Relaxed structures from a DFT study of an adlayer of atomic Br on Mo(111)

They can include metastable forms and reference structures, such as a clean host or a free molecule. Learned potentials proposed many of the starting structures, and made any amorphous part.

A slab (BrMo84), relaxed in rev-vdW-DF2 with the first 42 atoms held:
85
Lattice="11.7814 0 0 -5.8907 10.203 0 0 0 27.5" pbc="T T F"
Mo 9.257 0.486 6
Mo 1.683 1.943 6
Mo 5.891 3.401 6
Mo -1.683 4.859 6
Mo 2.525 6.316 6
Mo 6.732 7.774 6
Mo -0.841 9.231 6
Mo 6.732 0.972 6.909
Mo -0.841 2.429 6.909
Mo 3.366 3.887 6.909
Mo 7.574 5.344 6.909
Mo 0 6.802 6.909
Mo 4.208 8.26 6.909
Mo -3.366 9.717 6.909
Mo 0 0 7.818
Mo 4.208 1.458 7.818
Mo 8.415 2.915 7.818
Mo 0.842 4.373 7.818
Mo 5.049 5.83 7.818
Mo -2.525 7.288 7.818
Mo 1.683 8.745 7.818
Mo 9.257 0.486 8.727
Mo 1.683 1.943 8.727
Mo 5.891 3.401 8.727
Mo -1.683 4.859 8.727
Mo 2.525 6.316 8.727
Mo 6.732 7.774 8.727
Mo -0.841 9.231 8.727
Mo 6.732 0.972 9.636
Mo -0.841 2.429 9.636
Mo 3.366 3.887 9.636
Mo 7.574 5.344 9.636
Mo 0 6.802 9.636
Mo 4.208 8.26 9.636
Mo -3.366 9.717 9.636
Mo 0 0 10.545
Mo 4.208 1.458 10.545
Mo 8.415 2.915 10.545
Mo 0.842 4.373 10.545
Mo 5.049 5.83 10.545
Mo -2.525 7.288 10.545
Mo 1.683 8.745 10.545
Mo 9.256 0.487 11.463
Mo 1.683 1.946 11.465
Mo 5.891 3.401 11.468
Mo -1.681 4.858 11.469
Mo 2.523 6.318 11.467
Mo 6.733 7.771 11.465
Mo -0.843 9.231 11.468
Mo 6.722 0.968 12.355
Mo -0.845 2.431 12.394
Mo 3.364 3.882 12.4
Mo 7.575 5.332 12.406
Mo 0.003 6.803 12.408
Mo 4.204 8.251 12.393
Mo -3.366 9.713 12.399
Mo 4.208 1.455 13.298
Mo 8.402 2.904 13.301
Mo 0.836 4.376 13.295
Mo 5.048 5.835 13.296
Mo -2.528 7.277 13.298
Mo 1.673 8.756 13.301
Mo -5.889 10.2 13.29
Mo 9.253 0.481 14.21
Mo 1.687 1.943 14.286
Mo 5.887 3.395 14.269
Mo -1.702 4.849 14.29
Mo 2.513 6.328 14.29
Mo 6.728 7.77 14.284
Mo -0.844 9.228 14.271
Mo 6.71 0.97 15.031
Mo -0.863 2.418 15.016
Mo 3.368 3.889 15.023
Mo 7.571 5.316 15.038
Mo 0.007 6.815 15.037
Mo 4.188 8.274 15.021
Mo -3.366 9.709 15.024
Mo 11.78 -0.001 15.738
Mo 0.83 4.371 15.739
Mo 5.039 5.83 15.742
Mo -2.534 7.277 15.745
Mo 4.139 1.465 15.762
Mo 8.431 2.881 15.793
Mo 1.711 8.765 15.796
Br 7.41 0.84 17.559

A slab (BrMo84), relaxed in rev-vdW-DF2 with the first 42 atoms held:
85
Lattice="11.7814 0 0 -5.8907 10.203 0 0 0 27.5" pbc="T T F"
Mo 9.257 0.486 6
Mo 1.683 1.943 6
Mo 5.891 3.401 6
Mo -1.683 4.859 6
Mo 2.525 6.316 6
Mo 6.732 7.774 6
Mo -0.841 9.231 6
Mo 6.732 0.972 6.909
Mo -0.841 2.429 6.909
Mo 3.366 3.887 6.909
Mo 7.574 5.344 6.909
Mo 0 6.802 6.909
Mo 4.208 8.26 6.909
Mo -3.366 9.717 6.909
Mo 0 0 7.818
Mo 4.208 1.458 7.818
Mo 8.415 2.915 7.818
Mo 0.842 4.373 7.818
Mo 5.049 5.83 7.818
Mo -2.525 7.288 7.818
Mo 1.683 8.745 7.818
Mo 9.257 0.486 8.727
Mo 1.683 1.943 8.727
Mo 5.891 3.401 8.727
Mo -1.683 4.859 8.727
Mo 2.525 6.316 8.727
Mo 6.732 7.774 8.727
Mo -0.841 9.231 8.727
Mo 6.732 0.972 9.636
Mo -0.841 2.429 9.636
Mo 3.366 3.887 9.636
Mo 7.574 5.344 9.636
Mo 0 6.802 9.636
Mo 4.208 8.26 9.636
Mo -3.366 9.717 9.636
Mo 0 0 10.545
Mo 4.208 1.458 10.545
Mo 8.415 2.915 10.545
Mo 0.842 4.373 10.545
Mo 5.049 5.83 10.545
Mo -2.525 7.288 10.545
Mo 1.683 8.745 10.545
Mo 9.249 0.487 11.462
Mo 1.689 1.949 11.462
Mo 5.891 3.401 11.466
Mo -1.682 4.859 11.468
Mo 2.527 6.318 11.468
Mo 6.736 7.767 11.463
Mo -0.842 9.232 11.467
Mo 6.73 0.969 12.403
Mo -0.843 2.422 12.4
Mo 3.366 3.883 12.404
Mo 7.572 5.338 12.405
Mo -0.001 6.797 12.406
Mo 4.208 8.257 12.401
Mo -3.37 9.713 12.4
Mo 5.887 10.201 13.218
Mo 4.202 1.453 13.293
Mo 8.416 2.913 13.293
Mo 0.832 4.37 13.292
Mo 5.042 5.833 13.292
Mo -2.529 7.291 13.292
Mo 1.683 8.742 13.294
Mo 9.278 0.477 14.269
Mo 1.659 1.918 14.266
Mo 5.884 3.399 14.294
Mo -1.694 4.863 14.296
Mo 2.512 6.308 14.294
Mo 6.717 7.798 14.272
Mo -0.839 9.229 14.293
Mo 6.737 0.969 15.02
Mo -0.839 2.397 15.025
Mo 3.354 3.874 15.018
Mo 7.563 5.35 15.02
Mo -0.006 6.799 15.028
Mo 4.221 8.277 15.028
Mo -3.399 9.72 15.025
Mo 4.203 1.456 15.74
Mo 8.402 2.913 15.739
Mo 0.832 4.368 15.738
Mo 5.04 5.821 15.738
Mo -2.532 7.285 15.739
Mo 1.673 8.742 15.741
Mo 5.879 10.197 15.87
Br 11.763 0.011 18.315

A slab (Br3Mo84), relaxed in rev-vdW-DF2 with the first 42 atoms held:
87
Lattice="11.7814 0 0 -5.8907 10.203 0 0 0 27.5" pbc="T T F"
Mo 9.257 0.486 6
Mo 1.683 1.943 6
Mo 5.891 3.401 6
Mo -1.683 4.859 6
Mo 2.525 6.316 6
Mo 6.732 7.774 6
Mo -0.841 9.231 6
Mo 6.732 0.972 6.909
Mo -0.841 2.429 6.909
Mo 3.366 3.887 6.909
Mo 7.574 5.344 6.909
Mo 0 6.802 6.909
Mo 4.208 8.26 6.909
Mo -3.366 9.717 6.909
Mo 0 0 7.818
Mo 4.208 1.458 7.818
Mo 8.415 2.915 7.818
Mo 0.842 4.373 7.818
Mo 5.049 5.83 7.818
Mo -2.525 7.288 7.818
Mo 1.683 8.745 7.818
Mo 9.257 0.486 8.727
Mo 1.683 1.943 8.727
Mo 5.891 3.401 8.727
Mo -1.683 4.859 8.727
Mo 2.525 6.316 8.727
Mo 6.732 7.774 8.727
Mo -0.841 9.231 8.727
Mo 6.732 0.972 9.636
Mo -0.841 2.429 9.636
Mo 3.366 3.887 9.636
Mo 7.574 5.344 9.636
Mo 0 6.802 9.636
Mo 4.208 8.26 9.636
Mo -3.366 9.717 9.636
Mo 0 0 10.545
Mo 4.208 1.458 10.545
Mo 8.415 2.915 10.545
Mo 0.842 4.373 10.545
Mo 5.049 5.83 10.545
Mo -2.525 7.288 10.545
Mo 1.683 8.745 10.545
Mo 9.256 0.487 11.467
Mo 1.685 1.946 11.471
Mo 5.892 3.403 11.474
Mo -1.683 4.857 11.472
Mo 2.522 6.314 11.471
Mo 6.731 7.771 11.467
Mo -0.844 9.233 11.466
Mo 6.722 0.975 12.347
Mo 4.196 8.253 12.347
Mo -3.376 9.72 12.347
Mo -0.841 2.426 12.395
Mo 3.373 3.881 12.408
Mo 7.577 5.333 12.403
Mo 0.001 6.797 12.394
Mo 4.2 1.45 13.317
Mo 8.407 2.911 13.318
Mo 0.84 4.372 13.316
Mo 5.044 5.837 13.32
Mo -2.527 7.286 13.314
Mo 1.684 8.749 13.31
Mo 5.89 10.191 13.311
Mo 9.267 0.48 14.186
Mo 1.675 1.934 14.246
Mo 6.736 7.764 14.185
Mo -0.83 9.223 14.187
Mo 5.866 3.403 14.257
Mo -1.708 4.86 14.268
Mo 2.515 6.327 14.251
Mo 6.705 0.968 15.02
Mo -0.847 2.405 15.035
Mo -0.003 6.819 15.038
Mo 4.177 8.267 15.026
Mo -3.393 9.712 15.021
Mo 3.382 3.88 15.054
Mo 7.575 5.342 15.052
Mo 4.167 1.436 15.811
Mo 8.419 2.88 15.793
Mo 0.824 4.37 15.75
Mo 5.074 5.853 15.797
Mo -2.497 7.307 15.796
Mo 1.659 8.775 15.809
Mo 5.86 10.183 15.806
Br 7.372 0.821 17.56
Br 4.872 8.159 17.562
Br -2.712 9.58 17.559

A slab (Br3Mo84), relaxed in rev-vdW-DF2 with the first 42 atoms held:
87
Lattice="11.7814 0 0 -5.8907 10.203 0 0 0 27.5" pbc="T T F"
Mo 9.257 0.486 6
Mo 1.683 1.943 6
Mo 5.891 3.401 6
Mo -1.683 4.859 6
Mo 2.525 6.316 6
Mo 6.732 7.774 6
Mo -0.841 9.231 6
Mo 6.732 0.972 6.909
Mo -0.841 2.429 6.909
Mo 3.366 3.887 6.909
Mo 7.574 5.344 6.909
Mo 0 6.802 6.909
Mo 4.208 8.26 6.909
Mo -3.366 9.717 6.909
Mo 0 0 7.818
Mo 4.208 1.458 7.818
Mo 8.415 2.915 7.818
Mo 0.842 4.373 7.818
Mo 5.049 5.83 7.818
Mo -2.525 7.288 7.818
Mo 1.683 8.745 7.818
Mo 9.257 0.486 8.727
Mo 1.683 1.943 8.727
Mo 5.891 3.401 8.727
Mo -1.683 4.859 8.727
Mo 2.525 6.316 8.727
Mo 6.732 7.774 8.727
Mo -0.841 9.231 8.727
Mo 6.732 0.972 9.636
Mo -0.841 2.429 9.636
Mo 3.366 3.887 9.636
Mo 7.574 5.344 9.636
Mo 0 6.802 9.636
Mo 4.208 8.26 9.636
Mo -3.366 9.717 9.636
Mo 0 0 10.545
Mo 4.208 1.458 10.545
Mo 8.415 2.915 10.545
Mo 0.842 4.373 10.545
Mo 5.049 5.83 10.545
Mo -2.525 7.288 10.545
Mo 1.683 8.745 10.545
Mo 9.255 0.487 11.468
Mo 1.682 1.942 11.467
Mo 5.891 3.4 11.468
Mo -1.684 4.858 11.469
Mo 2.524 6.316 11.468
Mo 6.733 7.776 11.47
Mo -0.842 9.231 11.471
Mo 6.737 0.968 12.356
Mo -0.846 2.432 12.353
Mo 3.363 3.877 12.386
Mo 7.567 5.334 12.354
Mo -0.005 6.804 12.388
Mo 4.213 8.256 12.389
Mo -3.366 9.714 12.413
Mo 0.001 0.019 13.316
Mo 4.216 1.44 13.317
Mo 8.41 2.912 13.323
Mo 0.837 4.365 13.307
Mo 5.051 5.83 13.308
Mo -2.551 7.282 13.317
Mo 1.676 8.747 13.307
Mo 9.246 0.499 14.202
Mo 1.683 1.931 14.244
Mo 5.9 3.394 14.197
Mo -1.701 4.842 14.197
Mo 6.732 7.783 14.246
Mo -0.861 9.231 14.247
Mo 2.516 6.315 14.264
Mo 6.756 0.96 15.043
Mo -0.859 2.457 15.04
Mo 3.371 3.86 15.017
Mo 7.546 5.314 15.042
Mo -0.033 6.801 15.018
Mo 4.215 8.279 15.021
Mo -3.372 9.716 15.069
Mo 4.217 1.494 15.805
Mo 0.874 4.42 15.759
Mo 4.978 5.834 15.758
Mo -2.51 7.253 15.799
Mo 1.696 8.681 15.76
Mo 5.844 10.199 15.801
Mo 8.406 2.914 15.869
Br 6.405 1.57 17.569
Br 10.58 1.87 17.569
Br 8.235 5.32 17.569

A slab (Br3Mo84), relaxed in rev-vdW-DF2 with the first 42 atoms held:
87
Lattice="11.7814 0 0 -5.8907 10.203 0 0 0 27.5" pbc="T T F"
Mo 9.257 0.486 6
Mo 1.683 1.943 6
Mo 5.891 3.401 6
Mo -1.683 4.859 6
Mo 2.525 6.316 6
Mo 6.732 7.774 6
Mo -0.841 9.231 6
Mo 6.732 0.972 6.909
Mo -0.841 2.429 6.909
Mo 3.366 3.887 6.909
Mo 7.574 5.344 6.909
Mo 0 6.802 6.909
Mo 4.208 8.26 6.909
Mo -3.366 9.717 6.909
Mo 0 0 7.818
Mo 4.208 1.458 7.818
Mo 8.415 2.915 7.818
Mo 0.842 4.373 7.818
Mo 5.049 5.83 7.818
Mo -2.525 7.288 7.818
Mo 1.683 8.745 7.818
Mo 9.257 0.486 8.727
Mo 1.683 1.943 8.727
Mo 5.891 3.401 8.727
Mo -1.683 4.859 8.727
Mo 2.525 6.316 8.727
Mo 6.732 7.774 8.727
Mo -0.841 9.231 8.727
Mo 6.732 0.972 9.636
Mo -0.841 2.429 9.636
Mo 3.366 3.887 9.636
Mo 7.574 5.344 9.636
Mo 0 6.802 9.636
Mo 4.208 8.26 9.636
Mo -3.366 9.717 9.636
Mo 0 0 10.545
Mo 4.208 1.458 10.545
Mo 8.415 2.915 10.545
Mo 0.842 4.373 10.545
Mo 5.049 5.83 10.545
Mo -2.525 7.288 10.545
Mo 1.683 8.745 10.545
Mo 9.258 0.485 11.47
Mo 1.682 1.948 11.469
Mo 5.891 3.397 11.467
Mo -1.682 4.856 11.472
Mo 2.52 6.315 11.467
Mo 6.733 7.777 11.463
Mo -0.841 9.229 11.472
Mo 7.581 5.332 12.347
Mo 6.736 0.954 12.361
Mo -0.844 2.433 12.407
Mo 3.363 3.88 12.39
Mo -0.017 6.802 12.36
Mo 4.2 8.258 12.381
Mo -3.357 9.719 12.395
Mo 0 0.012 13.31
Mo 4.21 1.458 13.319
Mo 8.404 2.898 13.318
Mo 0.837 4.382 13.32
Mo 5.058 5.83 13.305
Mo -2.538 7.276 13.316
Mo 1.671 8.736 13.316
Mo 9.238 0.491 14.249
Mo 5.884 3.401 14.183
Mo -1.695 4.844 14.244
Mo 2.53 6.311 14.196
Mo 6.735 7.78 14.181
Mo -0.855 9.22 14.243
Mo 1.684 1.951 14.262
Mo 6.737 0.927 15.045
Mo 3.37 3.906 15.032
Mo 7.57 5.303 15.023
Mo -0.047 6.812 15.041
Mo 4.198 8.249 15.012
Mo -3.358 9.714 15.038
Mo -0.85 2.449 15.052
Mo 11.771 0 15.746
Mo 4.214 1.493 15.794
Mo 8.384 2.879 15.815
Mo 0.869 4.388 15.8
Mo 5.057 5.867 15.786
Mo -2.625 7.311 15.811
Mo 1.718 8.656 15.813
Br 6.464 1.665 17.562
Br 7.323 5.983 17.554
Br 0.69 6.657 17.563

A slab (Br3Mo84), relaxed in rev-vdW-DF2 with the first 42 atoms held:
87
Lattice="11.7814 0 0 -5.8907 10.203 0 0 0 27.5" pbc="T T F"
Mo 9.257 0.486 6
Mo 1.683 1.943 6
Mo 5.891 3.401 6
Mo -1.683 4.859 6
Mo 2.525 6.316 6
Mo 6.732 7.774 6
Mo -0.841 9.231 6
Mo 6.732 0.972 6.909
Mo -0.841 2.429 6.909
Mo 3.366 3.887 6.909
Mo 7.574 5.344 6.909
Mo 0 6.802 6.909
Mo 4.208 8.26 6.909
Mo -3.366 9.717 6.909
Mo 0 0 7.818
Mo 4.208 1.458 7.818
Mo 8.415 2.915 7.818
Mo 0.842 4.373 7.818
Mo 5.049 5.83 7.818
Mo -2.525 7.288 7.818
Mo 1.683 8.745 7.818
Mo 9.257 0.486 8.727
Mo 1.683 1.943 8.727
Mo 5.891 3.401 8.727
Mo -1.683 4.859 8.727
Mo 2.525 6.316 8.727
Mo 6.732 7.774 8.727
Mo -0.841 9.231 8.727
Mo 6.732 0.972 9.636
Mo -0.841 2.429 9.636
Mo 3.366 3.887 9.636
Mo 7.574 5.344 9.636
Mo 0 6.802 9.636
Mo 4.208 8.26 9.636
Mo -3.366 9.717 9.636
Mo 0 0 10.545
Mo 4.208 1.458 10.545
Mo 8.415 2.915 10.545
Mo 0.842 4.373 10.545
Mo 5.049 5.83 10.545
Mo -2.525 7.288 10.545
Mo 1.683 8.745 10.545
Mo 9.254 0.485 11.466
Mo 1.684 1.946 11.469
Mo 5.894 3.401 11.471
Mo -1.684 4.861 11.471
Mo 2.526 6.312 11.468
Mo 6.73 7.772 11.468
Mo -0.846 9.23 11.468
Mo 6.726 0.978 12.383
Mo -0.838 2.433 12.355
Mo 3.374 3.883 12.407
Mo 7.58 5.332 12.367
Mo -0.011 6.795 12.394
Mo 4.21 8.249 12.382
Mo -3.378 9.712 12.352
Mo -0.004 0.013 13.31
Mo 4.192 1.443 13.315
Mo 8.423 2.919 13.314
Mo 0.843 4.376 13.315
Mo 5.06 5.819 13.32
Mo -2.552 7.287 13.324
Mo 1.678 8.734 13.301
Mo 9.252 0.485 14.186
Mo 1.682 1.94 14.228
Mo -1.699 4.869 14.245
Mo 6.724 7.784 14.197
Mo -0.86 9.214 14.196
Mo 5.887 3.394 14.253
Mo 2.524 6.296 14.258
Mo 6.728 0.972 15.013
Mo -0.83 2.445 15.029
Mo -0.043 6.819 15.034
Mo 4.214 8.261 15.016
Mo -3.416 9.707 15.042
Mo 3.387 3.872 15.053
Mo 7.586 5.308 15.058
Mo 1.673 8.728 15.739
Mo 4.228 1.422 15.796
Mo 8.421 2.822 15.813
Mo 0.875 4.42 15.761
Mo 5.061 5.867 15.801
Mo -2.556 7.325 15.84
Mo 5.788 10.2 15.807
Br 10.443 1.871 17.557
Br 7.297 6.003 17.57
Br -2.7 9.685 17.567

A slab (Br6Mo84), relaxed in rev-vdW-DF2 with the first 42 atoms held:
90
Lattice="11.7814 0 0 -5.8907 10.203 0 0 0 27.5" pbc="T T F"
Mo 9.257 0.486 6
Mo 1.683 1.943 6
Mo 5.891 3.401 6
Mo -1.683 4.859 6
Mo 2.525 6.316 6
Mo 6.732 7.774 6
Mo -0.841 9.231 6
Mo 6.732 0.972 6.909
Mo -0.841 2.429 6.909
Mo 3.366 3.887 6.909
Mo 7.574 5.344 6.909
Mo 0 6.802 6.909
Mo 4.208 8.26 6.909
Mo -3.366 9.717 6.909
Mo 0 0 7.818
Mo 4.208 1.458 7.818
Mo 8.415 2.915 7.818
Mo 0.842 4.373 7.818
Mo 5.049 5.83 7.818
Mo -2.525 7.288 7.818
Mo 1.683 8.745 7.818
Mo 9.257 0.486 8.727
Mo 1.683 1.943 8.727
Mo 5.891 3.401 8.727
Mo -1.683 4.859 8.727
Mo 2.525 6.316 8.727
Mo 6.732 7.774 8.727
Mo -0.841 9.231 8.727
Mo 6.732 0.972 9.636
Mo -0.841 2.429 9.636
Mo 3.366 3.887 9.636
Mo 7.574 5.344 9.636
Mo 0 6.802 9.636
Mo 4.208 8.26 9.636
Mo -3.366 9.717 9.636
Mo 0 0 10.545
Mo 4.208 1.458 10.545
Mo 8.415 2.915 10.545
Mo 0.842 4.373 10.545
Mo 5.049 5.83 10.545
Mo -2.525 7.288 10.545
Mo 1.683 8.745 10.545
Mo 9.253 0.483 11.469
Mo 1.684 1.944 11.469
Mo 5.887 3.398 11.473
Mo -1.686 4.858 11.471
Mo 2.524 6.317 11.474
Mo 6.732 7.77 11.471
Mo -0.839 9.232 11.473
Mo -0.847 2.419 12.341
Mo 4.213 8.256 12.35
Mo 6.72 0.968 12.361
Mo 3.365 3.891 12.352
Mo 7.565 5.33 12.35
Mo 0.004 6.808 12.393
Mo -3.354 9.707 12.351
Mo 4.198 1.457 13.336
Mo 8.406 2.903 13.334
Mo 0.837 4.368 13.327
Mo 5.043 5.831 13.339
Mo -2.531 7.276 13.328
Mo 1.688 8.758 13.341
Mo -5.885 10.196 13.324
Mo 9.257 0.478 14.178
Mo 1.687 1.941 14.162
Mo 5.89 3.39 14.194
Mo -1.7 4.865 14.17
Mo 2.521 6.313 14.193
Mo 6.713 7.77 14.179
Mo -0.844 9.232 14.229
Mo -0.85 2.406 15.017
Mo 3.343 3.908 15.048
Mo 7.56 5.304 15.045
Mo 0.011 6.811 15.047
Mo 4.225 8.272 15.049
Mo -3.35 9.684 15.039
Mo 6.689 0.981 15.062
Mo 0.042 0.023 15.823
Mo 0.754 4.397 15.81
Mo -2.548 7.261 15.814
Mo 1.71 8.735 15.843
Mo 4.152 1.488 15.853
Mo 8.454 2.869 15.851
Mo 5.04 5.819 15.864
Br 2.236 0.096 17.576
Br 7.336 0.883 17.588
Br -0.974 3.047 17.569
Br 3.977 3.736 17.583
Br 7.551 5.915 17.588
Br 3.821 7.819 17.584

A slab (Br6Mo84), relaxed in rev-vdW-DF2 with the first 42 atoms held:
90
Lattice="11.7814 0 0 -5.8907 10.203 0 0 0 27.5" pbc="T T F"
Mo 9.257 0.486 6
Mo 1.683 1.943 6
Mo 5.891 3.401 6
Mo -1.683 4.859 6
Mo 2.525 6.316 6
Mo 6.732 7.774 6
Mo -0.841 9.231 6
Mo 6.732 0.972 6.909
Mo -0.841 2.429 6.909
Mo 3.366 3.887 6.909
Mo 7.574 5.344 6.909
Mo 0 6.802 6.909
Mo 4.208 8.26 6.909
Mo -3.366 9.717 6.909
Mo 0 0 7.818
Mo 4.208 1.458 7.818
Mo 8.415 2.915 7.818
Mo 0.842 4.373 7.818
Mo 5.049 5.83 7.818
Mo -2.525 7.288 7.818
Mo 1.683 8.745 7.818
Mo 9.257 0.486 8.727
Mo 1.683 1.943 8.727
Mo 5.891 3.401 8.727
Mo -1.683 4.859 8.727
Mo 2.525 6.316 8.727
Mo 6.732 7.774 8.727
Mo -0.841 9.231 8.727
Mo 6.732 0.972 9.636
Mo -0.841 2.429 9.636
Mo 3.366 3.887 9.636
Mo 7.574 5.344 9.636
Mo 0 6.802 9.636
Mo 4.208 8.26 9.636
Mo -3.366 9.717 9.636
Mo 0 0 10.545
Mo 4.208 1.458 10.545
Mo 8.415 2.915 10.545
Mo 0.842 4.373 10.545
Mo 5.049 5.83 10.545
Mo -2.525 7.288 10.545
Mo 1.683 8.745 10.545
Mo 9.257 0.484 11.469
Mo 1.683 1.944 11.47
Mo 5.887 3.399 11.473
Mo -1.685 4.857 11.47
Mo 2.523 6.318 11.472
Mo 6.734 7.77 11.471
Mo -0.842 9.23 11.472
Mo 4.213 8.255 12.349
Mo 6.715 0.963 12.355
Mo -0.842 2.426 12.375
Mo 3.364 3.889 12.351
Mo 7.569 5.337 12.35
Mo 0.002 6.815 12.355
Mo -3.354 9.703 12.354
Mo 4.186 1.454 13.334
Mo 8.397 2.902 13.328
Mo 0.838 4.385 13.329
Mo 5.044 5.826 13.338
Mo -2.518 7.269 13.334
Mo 1.689 8.756 13.333
Mo -5.881 10.191 13.328
Mo 9.253 0.469 14.174
Mo 1.685 1.948 14.175
Mo 5.874 3.399 14.183
Mo -1.701 4.859 14.176
Mo 2.525 6.322 14.184
Mo 6.73 7.759 14.181
Mo -0.849 9.228 14.226
Mo 6.677 0.971 15.047
Mo -0.848 2.425 15.018
Mo 3.334 3.896 15.05
Mo 7.568 5.31 15.047
Mo 0.024 6.836 15.047
Mo 4.227 8.269 15.047
Mo -3.354 9.666 15.048
Mo 0.034 0.062 15.813
Mo 8.444 2.838 15.811
Mo 0.753 4.37 15.811
Mo 4.148 1.484 15.853
Mo 5.042 5.827 15.862
Mo -2.534 7.224 15.854
Mo 1.728 8.771 15.855
Br 2.249 0.098 17.575
Br 7.364 0.896 17.576
Br 3.951 3.733 17.584
Br 7.404 5.919 17.582
Br -0.389 6.287 17.575
Br 3.787 7.837 17.583

A slab (Br6Mo84), relaxed in rev-vdW-DF2 with the first 42 atoms held:
90
Lattice="11.7814 0 0 -5.8907 10.203 0 0 0 27.5" pbc="T T F"
Mo 9.257 0.486 6
Mo 1.683 1.943 6
Mo 5.891 3.401 6
Mo -1.683 4.859 6
Mo 2.525 6.316 6
Mo 6.732 7.774 6
Mo -0.841 9.231 6
Mo 6.732 0.972 6.909
Mo -0.841 2.429 6.909
Mo 3.366 3.887 6.909
Mo 7.574 5.344 6.909
Mo 0 6.802 6.909
Mo 4.208 8.26 6.909
Mo -3.366 9.717 6.909
Mo 0 0 7.818
Mo 4.208 1.458 7.818
Mo 8.415 2.915 7.818
Mo 0.842 4.373 7.818
Mo 5.049 5.83 7.818
Mo -2.525 7.288 7.818
Mo 1.683 8.745 7.818
Mo 9.257 0.486 8.727
Mo 1.683 1.943 8.727
Mo 5.891 3.401 8.727
Mo -1.683 4.859 8.727
Mo 2.525 6.316 8.727
Mo 6.732 7.774 8.727
Mo -0.841 9.231 8.727
Mo 6.732 0.972 9.636
Mo -0.841 2.429 9.636
Mo 3.366 3.887 9.636
Mo 7.574 5.344 9.636
Mo 0 6.802 9.636
Mo 4.208 8.26 9.636
Mo -3.366 9.717 9.636
Mo 0 0 10.545
Mo 4.208 1.458 10.545
Mo 8.415 2.915 10.545
Mo 0.842 4.373 10.545
Mo 5.049 5.83 10.545
Mo -2.525 7.288 10.545
Mo 1.683 8.745 10.545
Mo 9.259 0.486 11.471
Mo 1.679 1.941 11.471
Mo 5.893 3.402 11.469
Mo -1.684 4.858 11.475
Mo 2.522 6.314 11.47
Mo 6.732 7.776 11.473
Mo -0.845 9.227 11.469
Mo 6.735 0.954 12.343
Mo 3.36 3.878 12.339
Mo 4.214 8.259 12.349
Mo -0.848 2.428 12.36
Mo 7.585 5.347 12.393
Mo -0.002 6.788 12.357
Mo -3.369 9.72 12.351
Mo 11.778 0.001 13.341
Mo 4.209 1.454 13.324
Mo 8.41 2.909 13.333
Mo 0.826 4.365 13.336
Mo 5.042 5.832 13.325
Mo -2.52 7.296 13.342
Mo 1.683 8.726 13.328
Mo 9.26 0.475 14.183
Mo 1.673 1.931 14.187
Mo 5.886 3.409 14.158
Mo -1.68 4.854 14.23
Mo 2.502 6.325 14.174
Mo 6.724 7.77 14.196
Mo -0.845 9.227 14.178
Mo 6.734 0.926 15.021
Mo 3.357 3.866 15.013
Mo 7.571 5.362 15.049
Mo 4.221 8.255 15.049
Mo -3.372 9.749 15.047
Mo -0.875 2.426 15.065
Mo 0.001 6.776 15.065
Mo 4.255 1.478 15.822
Mo 8.33 2.93 15.81
Mo 5.022 5.802 15.807
Mo -2.541 7.31 15.842
Mo 1.676 8.738 15.848
Mo 0.889 4.32 15.854
Mo 5.887 10.196 15.873
Br 6.49 1.615 17.558
Br -0.225 2.385 17.592
Br 3.276 4.454 17.576
Br -0.139 7.382 17.598
Br 3.902 8.76 17.591
Br -3.728 9.244 17.584

A slab (Br6Mo84), relaxed in rev-vdW-DF2 with the first 42 atoms held:
90
Lattice="11.7814 0 0 -5.8907 10.203 0 0 0 27.5" pbc="T T F"
Mo 9.257 0.486 6
Mo 1.683 1.943 6
Mo 5.891 3.401 6
Mo -1.683 4.859 6
Mo 2.525 6.316 6
Mo 6.732 7.774 6
Mo -0.841 9.231 6
Mo 6.732 0.972 6.909
Mo -0.841 2.429 6.909
Mo 3.366 3.887 6.909
Mo 7.574 5.344 6.909
Mo 0 6.802 6.909
Mo 4.208 8.26 6.909
Mo -3.366 9.717 6.909
Mo 0 0 7.818
Mo 4.208 1.458 7.818
Mo 8.415 2.915 7.818
Mo 0.842 4.373 7.818
Mo 5.049 5.83 7.818
Mo -2.525 7.288 7.818
Mo 1.683 8.745 7.818
Mo 9.257 0.486 8.727
Mo 1.683 1.943 8.727
Mo 5.891 3.401 8.727
Mo -1.683 4.859 8.727
Mo 2.525 6.316 8.727
Mo 6.732 7.774 8.727
Mo -0.841 9.231 8.727
Mo 6.732 0.972 9.636
Mo -0.841 2.429 9.636
Mo 3.366 3.887 9.636
Mo 7.574 5.344 9.636
Mo 0 6.802 9.636
Mo 4.208 8.26 9.636
Mo -3.366 9.717 9.636
Mo 0 0 10.545
Mo 4.208 1.458 10.545
Mo 8.415 2.915 10.545
Mo 0.842 4.373 10.545
Mo 5.049 5.83 10.545
Mo -2.525 7.288 10.545
Mo 1.683 8.745 10.545
Mo 9.255 0.483 11.47
Mo 1.683 1.941 11.468
Mo 5.89 3.4 11.474
Mo -1.686 4.858 11.472
Mo 2.525 6.318 11.471
Mo 6.73 7.77 11.473
Mo -0.841 9.233 11.471
Mo -0.847 2.419 12.34
Mo 3.363 3.886 12.345
Mo 0.011 6.798 12.347
Mo 6.724 0.967 12.355
Mo 7.568 5.342 12.403
Mo 4.21 8.261 12.357
Mo -3.364 9.705 12.35
Mo 4.2 1.459 13.333
Mo 8.405 2.902 13.335
Mo 0.834 4.366 13.324
Mo 5.039 5.836 13.339
Mo -2.519 7.282 13.329
Mo 1.683 8.75 13.343
Mo 5.895 10.189 13.33
Mo 9.253 0.463 14.184
Mo 1.678 1.945 14.164
Mo 5.894 3.392 14.191
Mo -1.701 4.864 14.175
Mo 2.51 6.317 14.186
Mo 6.72 7.763 14.22
Mo -0.838 9.243 14.187
Mo -0.848 2.405 15.016
Mo 3.34 3.89 15.033
Mo 0.025 6.785 15.035
Mo -3.354 9.691 15.035
Mo 6.69 0.976 15.058
Mo 7.563 5.336 15.061
Mo 4.209 8.282 15.06
Mo 0.041 0.021 15.832
Mo 8.443 2.893 15.835
Mo 0.777 4.355 15.824
Mo 5.015 5.798 15.842
Mo -2.509 7.274 15.814
Mo 4.149 1.49 15.85
Mo 1.678 8.744 15.865
Br 2.25 0.088 17.577
Br 7.32 0.909 17.584
Br -0.951 2.995 17.575
Br 3.951 3.753 17.581
Br -0.346 7.25 17.587
Br 3.907 7.775 17.595
